Relaxed point defects in BeGeAs2 (Pna21)

Each is one defect in a periodic cell, named by the atoms that it adds and removes. Nearby atoms may have rearranged, and its site needn't be the most stable one. Unless it was free, the lattice is the bulk crystal's, which may come from another functional.

One interstitial H atom (As32Be16Ge16H, charge +1), loosely relaxed in HSE06:
65
Lattice="-6.6015 -7.603 6.3012 6.6015 -7.603 6.3012 -6.6015 7.603 6.3012" pbc="T T T"
Ge -0.558 -0.965 3.17
As -0.472 -4.638 5.427
As -3.783 0.849 5.428
As -3.897 -2.74 5.607
As -0.602 -1.058 5.613
Be -6.047 -2.871 6.214
Ge -6.03 -6.656 6.315
Ge 0.572 -6.635 6.331
Ge -2.726 -4.747 6.315
Ge 3.852 -4.746 6.301
Be 0.564 -2.848 6.314
Be -2.73 -0.937 6.306
Ge -6.037 0.969 6.315
Ge -2.764 2.853 6.338
Be -6.038 4.759 6.31
As -5.943 -2.664 8.512
As -2.818 -8.426 8.582
As 3.787 -8.435 8.582
As 0.496 -2.941 8.58
As -2.756 -0.783 8.572
As -6.109 4.658 8.573
As 3.845 -4.846 8.74
As -5.977 -6.573 8.757
As 0.602 -6.54 8.769
As -2.681 -4.841 8.757
As -5.97 1.127 8.758
As -2.689 2.773 8.774
Ge -3.861 -10.427 9.479
Ge 2.739 -10.438 9.46
Ge -0.562 -8.548 9.461
Be 2.724 -6.66 9.466
Be -3.849 -6.631 9.472
Be -0.548 -4.735 9.461
H -6.485 -3.662 9.534
Ge -3.71 -2.783 9.507
Ge -0.512 -0.926 9.478
Ge -7.189 -0.807 9.51
Be -3.845 0.978 9.471
Be -7.154 2.894 9.464
Be -7.341 -5.046 9.56
As -0.488 -12.264 11.729
As -3.77 -6.747 11.729
As -0.476 -4.634 11.722
As -3.78 0.845 11.728
As -10.375 0.855 11.728
As -7.1 -4.681 11.761
As -3.911 -10.335 11.918
As -0.608 -8.648 11.908
As -10.506 -2.733 11.929
As -3.898 -2.736 11.931
As -0.604 -1.052 11.914
As -7.21 -1.039 11.929
Be -2.734 -8.544 12.606
Ge -6.016 -6.672 12.64
Ge -2.724 -4.748 12.628
Be -6.042 -2.851 12.586
Be -9.344 -0.934 12.621
Be -2.732 -0.934 12.622
As -2.821 -8.43 14.872
As -6.119 -2.946 14.863
As -5.966 -6.52 15.074
As -2.68 -4.835 15.068
Ge -3.859 -10.425 15.794
Be -3.844 -6.628 15.764
Be -7.154 -4.734 15.757

One interstitial H atom (As32Be16Ge16H, charge -1), relaxed in HSE06:
65
Lattice="-6.6015 -7.603 6.3012 6.6015 -7.603 6.3012 -6.6015 7.603 6.3012" pbc="T T T"
Ge -0.572 -0.999 3.152
As -0.508 -4.656 5.42
As -3.801 0.829 5.416
As -3.928 -2.762 5.609
As -0.631 -1.065 5.602
Ge -6.075 -6.657 6.311
Ge 0.532 -6.654 6.331
Ge -2.755 -4.789 6.323
Ge 3.827 -4.757 6.319
Be -6.067 -2.856 6.289
Be 0.54 -2.864 6.309
Be -2.765 -0.958 6.302
Ge -6.065 0.936 6.304
Ge -2.76 2.817 6.349
Be -6.078 4.738 6.331
H -1.829 -6.785 7.724
As -2.671 -8.084 8.36
As 3.771 -8.46 8.573
As -6.132 -2.953 8.559
As 0.448 -2.96 8.575
As -2.849 -0.806 8.566
As -6.113 4.62 8.59
As -6.021 1.051 8.75
As -6.045 -6.559 8.756
As 0.665 -6.527 8.769
As -2.712 -4.836 8.757
As 3.907 -4.848 8.762
As -2.728 2.714 8.785
Ge -3.769 -10.334 9.391
Ge -0.545 -8.52 9.444
Ge -3.868 -2.813 9.445
Ge -7.179 -0.96 9.443
Be -7.191 2.852 9.446
Ge 2.704 -10.456 9.462
Be 2.771 -6.652 9.459
Be -3.92 -6.591 9.459
Be -0.568 -4.764 9.455
Be -7.179 -4.739 9.452
Ge -0.596 -0.951 9.464
Be -3.889 0.946 9.467
As -0.516 -12.258 11.718
As -3.809 -6.784 11.713
As -7.114 -4.655 11.722
As -0.506 -4.658 11.72
As -10.43 0.846 11.686
As -3.808 0.833 11.729
As -3.95 -10.393 11.885
As -0.649 -8.669 11.89
As -10.54 -2.78 11.925
As -3.936 -2.754 11.9
As -7.215 -1.067 11.876
As -0.638 -1.067 11.91
Be -9.36 -0.955 12.497
Be -2.789 -8.6 12.601
Ge -6.065 -6.658 12.606
Ge -2.767 -4.77 12.601
Be -6.063 -2.864 12.602
Be -2.77 -0.961 12.61
As -2.844 -8.455 14.87
As -6.161 -2.964 14.872
As -2.724 -4.861 15.045
As -6.015 -6.555 15.05
Be -3.888 -6.653 15.73
Be -7.201 -4.773 15.75
Ge -3.892 -10.46 15.775
